Relaxed structures: Pnma CaSnO3(010) on Pnma SrHfO3(010)

1 cell of CaSnO3(010) on 1 of SrHfO3(010), with [001] along [001]; the film is strained by +4.6% and +1.7% in the plane and −1.8% along its normal. The learned potential PET-MAD placed the film on the substrate, for up to three pairs of terminations. DFT then relaxed up to 6 Å on each side of the interface, with the rest of the substrate held and the rest of the film rigid, and the same atoms of each slab alone.

The interface (10 Ca, 10 Hf, 60 O, 10 Sn and 10 Sr atoms), relaxed in r2SCAN+rVV10:
100
Lattice="5.7614 0 0 0 5.779 0 0 0 51.2" pbc="T T F"
O 4.234 1.351 6.677
O 4.414 4.239 6.67
Hf 5.706 0.008 6.926
Hf 2.937 2.899 6.926
O 1.383 1.493 7.107
O 1.503 4.384 7.108
Sr 2.836 0.076 8.739
Sr 0.044 2.965 8.736
O 3.25 2.837 8.865
O 5.396 5.722 8.864
O 1.238 1.646 10.606
O 1.643 4.537 10.609
Hf 2.87 2.878 10.911
Hf 0.008 5.767 10.912
O 4.139 1.263 11.189
O 4.503 4.152 11.189
O 0.393 0.079 12.934
Sr 5.731 2.748 12.934
O 2.488 2.969 12.934
Sr 2.91 5.638 12.934
O 4.139 1.263 14.68
O 4.503 4.152 14.68
Hf 0 0 14.971
Hf 2.881 2.889 14.971
O 1.258 1.627 15.263
O 1.622 4.516 15.263
Sr 2.851 0.141 17.008
O 3.273 2.81 17.008
Sr 0.03 3.031 17.008
O 5.369 5.7 17.008
O 1.258 1.627 18.753
O 1.622 4.516 18.753
Hf 0 0 19.044
Hf 2.881 2.889 19.044
O 4.139 1.263 19.336
O 4.503 4.152 19.336
O 0.398 0.085 21.08
Sr 5.733 2.746 21.079
O 2.482 2.975 21.08
Sr 2.91 5.634 21.079
O 4.137 1.264 22.81
O 4.505 4.154 22.81
Hf 0 0.006 23.11
Hf 2.881 2.895 23.11
O 1.252 1.638 23.392
O 1.629 4.527 23.392
Sr 2.841 0.166 25.137
O 3.297 2.789 25.148
Sr 0.04 3.056 25.137
O 5.345 5.678 25.148
O 1.222 1.634 26.787
O 1.659 4.523 26.787
Sn 2.871 2.856 27.144
Sn 0.01 5.746 27.144
O 4.09 1.19 27.514
O 4.553 4.08 27.513
O 0.599 0.206 29.08
Ca 5.707 2.593 29.063
O 2.282 3.096 29.08
Ca 2.936 5.482 29.064
O 4.049 1.156 30.588
O 4.594 4.046 30.587
Sn 2.883 2.865 31.003
Sn 5.76 5.754 31.003
O 1.17 1.682 31.411
O 1.712 4.571 31.41
Ca 2.818 0.249 32.931
O 3.485 2.631 32.93
Ca 0.064 3.139 32.93
O 5.157 5.518 32.93
O 1.163 1.686 34.462
O 1.716 4.575 34.46
Sn 2.882 2.863 34.867
Sn 5.761 5.752 34.867
O 4.042 1.148 35.272
O 4.598 4.039 35.276
O 0.604 0.204 36.803
Ca 5.702 2.586 36.804
O 2.276 3.095 36.804
Ca 2.94 5.475 36.803
O 4.044 1.149 38.331
O 4.601 4.037 38.333
Sn 2.882 2.862 38.74
Sn -0.001 5.75 38.739
O 1.164 1.685 39.148
O 1.719 4.575 39.146
Ca 2.82 0.264 40.645
Ca 0.06 3.152 40.646
O 3.498 2.622 40.672
O 5.146 5.509 40.672
O 1.131 1.726 42.188
O 1.75 4.614 42.187
Sn 2.908 2.844 42.615
Sn 5.735 5.733 42.615
O 3.991 1.092 42.997
O 4.652 3.982 42.999
Ca 0.199 2.515 44.284
Ca 2.684 5.405 44.284
O 0.532 0.239 44.524
O 2.348 3.131 44.522

The strained slab of Pnma CaSnO3(010) alone (10 Ca, 30 O and 10 Sn atoms), relaxed in r2SCAN+rVV10:
50
Lattice="5.7614 0 0 0 5.779 0 0 0 32" pbc="T T F"
O 1.121 1.697 7.15
O 1.762 4.586 7.151
Sn 2.782 2.837 7.506
Sn 0.101 5.727 7.506
O 4.147 1.303 7.808
O 4.497 4.192 7.808
Ca 5.668 2.609 9.32
Ca 2.977 5.498 9.321
O 0.614 0.212 9.426
O 2.268 3.1 9.426
O 4.064 1.178 10.89
O 4.58 4.068 10.889
Sn 2.881 2.873 11.345
Sn 0.002 5.763 11.345
O 1.188 1.668 11.768
O 1.696 4.558 11.767
Ca 2.818 0.251 13.268
O 3.486 2.632 13.267
Ca 0.064 3.14 13.268
O 5.158 5.519 13.267
O 1.163 1.687 14.799
O 1.716 4.576 14.797
Sn 2.882 2.864 15.204
Sn 0 5.753 15.204
O 4.043 1.149 15.609
O 4.599 4.04 15.613
O 0.605 0.206 17.141
Ca 5.703 2.587 17.141
O 2.277 3.097 17.141
Ca 2.94 5.477 17.14
O 4.045 1.151 18.668
O 4.601 4.039 18.669
Sn 2.882 2.863 19.077
Sn 0 5.752 19.076
O 1.165 1.686 19.485
O 1.719 4.577 19.483
Ca 2.821 0.265 20.983
O 3.498 2.624 21.009
Ca 0.061 3.154 20.983
O 5.146 5.511 21.009
O 1.132 1.727 22.525
O 1.75 4.615 22.524
Sn 2.909 2.846 22.952
Sn 5.735 5.735 22.952
O 3.991 1.094 23.334
O 4.652 3.983 23.335
Ca 0.199 2.517 24.621
Ca 2.685 5.407 24.621
O 0.533 0.24 24.86
O 2.349 3.132 24.859

The interface (10 Ca, 10 Hf, 60 O, 10 Sn and 10 Sr atoms), relaxed in r2SCAN+rVV10:
100
Lattice="5.7614 0 0 0 5.779 0 0 0 51.2" pbc="T T F"
O 3.241 2.734 6.59
O 5.402 5.622 6.589
Sr 2.999 0.218 6.729
Sr 5.648 3.11 6.733
O 1.177 1.712 8.352
O 1.706 4.602 8.352
Hf 0.015 0.022 8.585
Hf 2.866 2.91 8.585
O 4.068 1.192 8.873
O 4.577 4.08 8.873
O 0.386 0.096 10.668
Sr 5.743 2.741 10.685
O 2.497 2.986 10.668
Sr 2.902 5.629 10.684
O 4.139 1.263 12.408
O 4.503 4.152 12.408
Hf 0 0 12.7
Hf 2.881 2.889 12.7
O 1.258 1.627 12.991
O 1.622 4.516 12.991
Sr 2.851 0.141 14.736
O 3.273 2.81 14.736
Sr 0.03 3.031 14.736
O 5.369 5.7 14.736
O 1.258 1.627 16.481
O 1.622 4.516 16.481
Hf 0 0 16.773
Hf 2.881 2.889 16.773
O 4.139 1.263 17.064
O 4.503 4.152 17.064
O 0.393 0.079 18.809
Sr 5.731 2.748 18.809
O 2.488 2.969 18.809
Sr 2.91 5.638 18.809
O 4.136 1.26 20.543
O 4.505 4.15 20.542
Hf 5.758 0.003 20.844
Hf 2.883 2.892 20.844
O 1.256 1.629 21.139
O 1.623 4.519 21.139
Sr 2.844 0.159 22.868
O 3.3 2.796 22.884
Sr 0.036 3.049 22.868
O 5.341 5.684 22.884
O 1.22 1.651 24.566
O 1.659 4.54 24.566
Hf 2.871 2.866 24.911
Hf 0.008 5.756 24.911
O 4.079 1.189 25.268
O 4.562 4.079 25.269
O 0.584 0.223 26.883
Ca 5.71 2.633 26.879
O 2.294 3.112 26.883
Ca 2.93 5.522 26.88
O 4.055 1.21 28.377
O 4.585 4.099 28.377
Sn 0.002 0.025 28.809
Sn 2.876 2.914 28.809
O 1.165 1.735 29.221
O 1.715 4.625 29.22
Ca 2.818 0.301 30.737
O 3.495 2.669 30.734
Ca 0.06 3.19 30.737
O 5.145 5.557 30.734
O 1.161 1.731 32.256
O 1.714 4.62 32.255
Sn 5.759 0.018 32.661
Sn 2.88 2.908 32.661
O 4.041 1.193 33.066
O 4.597 4.084 33.07
O 0.603 0.25 34.598
Ca 5.701 2.631 34.598
O 2.275 3.141 34.598
Ca 2.939 5.521 34.598
O 4.043 1.195 36.126
O 4.599 4.083 36.127
Sn 5.76 0.017 36.534
Sn 2.88 2.907 36.534
O 1.163 1.73 36.943
O 1.718 4.62 36.94
Ca 2.817 0.295 38.471
O 3.484 2.676 38.471
Ca 0.062 3.184 38.471
O 5.156 5.563 38.47
O 1.161 1.731 40.002
O 1.714 4.62 40.001
Sn 5.759 0.025 40.402
Sn 2.88 2.915 40.402
O 4.042 1.203 40.837
O 4.595 4.094 40.841
O 0.606 0.258 42.322
O 2.274 3.145 42.322
Ca 5.684 2.653 42.426
Ca 2.955 5.539 42.424
O 4.141 1.338 43.926
O 4.499 4.226 43.929
Sn 2.785 2.875 44.248
Sn 0.092 5.765 44.246
O 1.116 1.736 44.601
O 1.76 4.624 44.596

The strained slab of Pnma CaSnO3(010) alone (10 Ca, 30 O and 10 Sn atoms), relaxed in r2SCAN+rVV10:
50
Lattice="5.7614 0 0 0 5.779 0 0 0 32" pbc="T T F"
O 0.537 0.289 7.145
O 2.339 3.178 7.145
Ca 0.194 2.552 7.391
Ca 2.682 5.441 7.391
O 3.991 1.138 8.664
O 4.646 4.027 8.664
Sn 2.905 2.885 9.045
Sn 5.732 5.774 9.045
O 1.133 1.76 9.481
O 1.742 4.649 9.481
Ca 2.817 0.307 11.016
O 3.49 2.664 10.991
Ca 0.059 3.196 11.016
O 5.147 5.552 10.991
O 1.16 1.728 12.517
O 1.713 4.617 12.515
Sn 5.758 0.015 12.922
Sn 2.879 2.905 12.921
O 4.04 1.19 13.326
O 4.595 4.08 13.331
O 0.602 0.246 14.858
Ca 5.7 2.628 14.859
O 2.274 3.137 14.858
Ca 2.937 5.517 14.858
O 4.041 1.191 16.386
O 4.598 4.079 16.387
Sn 5.758 0.013 16.794
Sn 2.879 2.904 16.794
O 1.162 1.726 17.203
O 1.716 4.617 17.2
Ca 2.815 0.291 18.731
O 3.483 2.672 18.731
Ca 0.061 3.18 18.731
O 5.155 5.56 18.73
O 1.16 1.728 20.263
O 1.713 4.617 20.261
Sn 5.758 0.021 20.663
Sn 2.879 2.912 20.663
O 4.041 1.199 21.098
O 4.594 4.09 21.102
O 0.605 0.254 22.583
O 2.273 3.141 22.582
Ca 5.683 2.649 22.686
Ca 2.954 5.536 22.685
O 4.14 1.335 24.187
O 4.498 4.222 24.19
Sn 2.784 2.872 24.509
Sn 0.091 5.762 24.506
O 1.115 1.732 24.861
O 1.758 4.621 24.856

The interface (10 Ca, 10 Hf, 60 O, 10 Sn and 10 Sr atoms), relaxed in r2SCAN+rVV10:
100
Lattice="5.7614 0 0 0 5.779 0 0 0 51.2" pbc="T T F"
O 3.241 2.734 6.641
O 5.402 5.622 6.64
Sr 2.999 0.218 6.78
Sr 5.648 3.11 6.784
O 1.177 1.712 8.402
O 1.706 4.602 8.403
Hf 0.015 0.022 8.636
Hf 2.866 2.91 8.636
O 4.068 1.192 8.924
O 4.577 4.08 8.924
O 0.386 0.096 10.719
Sr 5.743 2.741 10.736
O 2.497 2.986 10.719
Sr 2.902 5.629 10.735
O 4.139 1.263 12.459
O 4.503 4.152 12.459
Hf 0 0 12.75
Hf 2.881 2.889 12.75
O 1.258 1.627 13.042
O 1.622 4.516 13.042
Sr 2.851 0.141 14.787
O 3.273 2.81 14.787
Sr 0.03 3.031 14.787
O 5.369 5.7 14.787
O 1.258 1.627 16.532
O 1.622 4.516 16.532
Hf 0 0 16.823
Hf 2.881 2.889 16.823
O 4.139 1.263 17.115
O 4.503 4.152 17.115
O 0.393 0.079 18.86
Sr 5.731 2.748 18.86
O 2.488 2.969 18.86
Sr 2.91 5.638 18.86
O 4.144 1.268 20.585
O 4.497 4.158 20.585
Hf 5.757 0.007 20.892
Hf 2.884 2.897 20.892
O 1.266 1.62 21.174
O 1.614 4.509 21.174
Sr 2.838 0.192 22.891
O 3.329 2.77 22.946
Sr 0.041 3.082 22.89
O 5.312 5.659 22.946
O 1.256 1.566 24.424
O 1.623 4.455 24.424
Hf 0.06 0.062 24.931
Hf 2.816 2.951 24.93
O 3.866 0.961 25.298
O 4.775 3.85 25.298
O 1.889 2.671 26.81
O 0.989 5.561 26.809
Sn 2.943 0.714 27.187
Sn 5.695 3.603 27.187
O 4.539 2.043 27.75
O 4.1 4.933 27.75
Ca 5.705 0.479 29.121
O 2.257 1.002 29.081
Ca 2.934 3.368 29.121
O 0.62 3.892 29.08
O 4.599 1.925 30.657
O 4.039 4.815 30.658
Sn 2.881 0.755 31.024
Sn 5.756 3.644 31.024
O 1.71 2.466 31.417
O 1.166 5.355 31.418
O 3.482 0.528 32.955
Ca 0.061 1.036 32.955
O 5.154 3.415 32.954
Ca 2.815 3.926 32.955
O 1.713 2.472 34.485
O 1.16 5.362 34.486
Sn 2.879 0.76 34.891
Sn 5.758 3.649 34.891
O 4.595 1.936 35.3
O 4.04 4.824 35.296
Ca 5.699 0.483 36.828
O 2.274 0.993 36.828
Ca 2.937 3.373 36.828
O 0.602 3.881 36.828
O 4.598 1.935 38.357
O 4.041 4.826 38.356
Sn 2.879 0.759 38.764
Sn 5.758 3.648 38.764
O 1.716 2.473 39.17
O 1.161 5.361 39.173
O 3.495 0.52 40.697
Ca 0.057 1.05 40.67
O 5.143 3.407 40.696
Ca 2.818 3.94 40.67
O 1.747 2.511 42.211
O 1.128 5.402 42.212
Sn 2.906 0.742 42.639
Sn 5.732 3.631 42.64
O 4.649 1.879 43.023
O 3.988 4.769 43.021
Ca 0.196 0.413 44.309
Ca 2.682 3.303 44.308
O 2.346 1.028 44.546
O 0.53 3.916 44.548
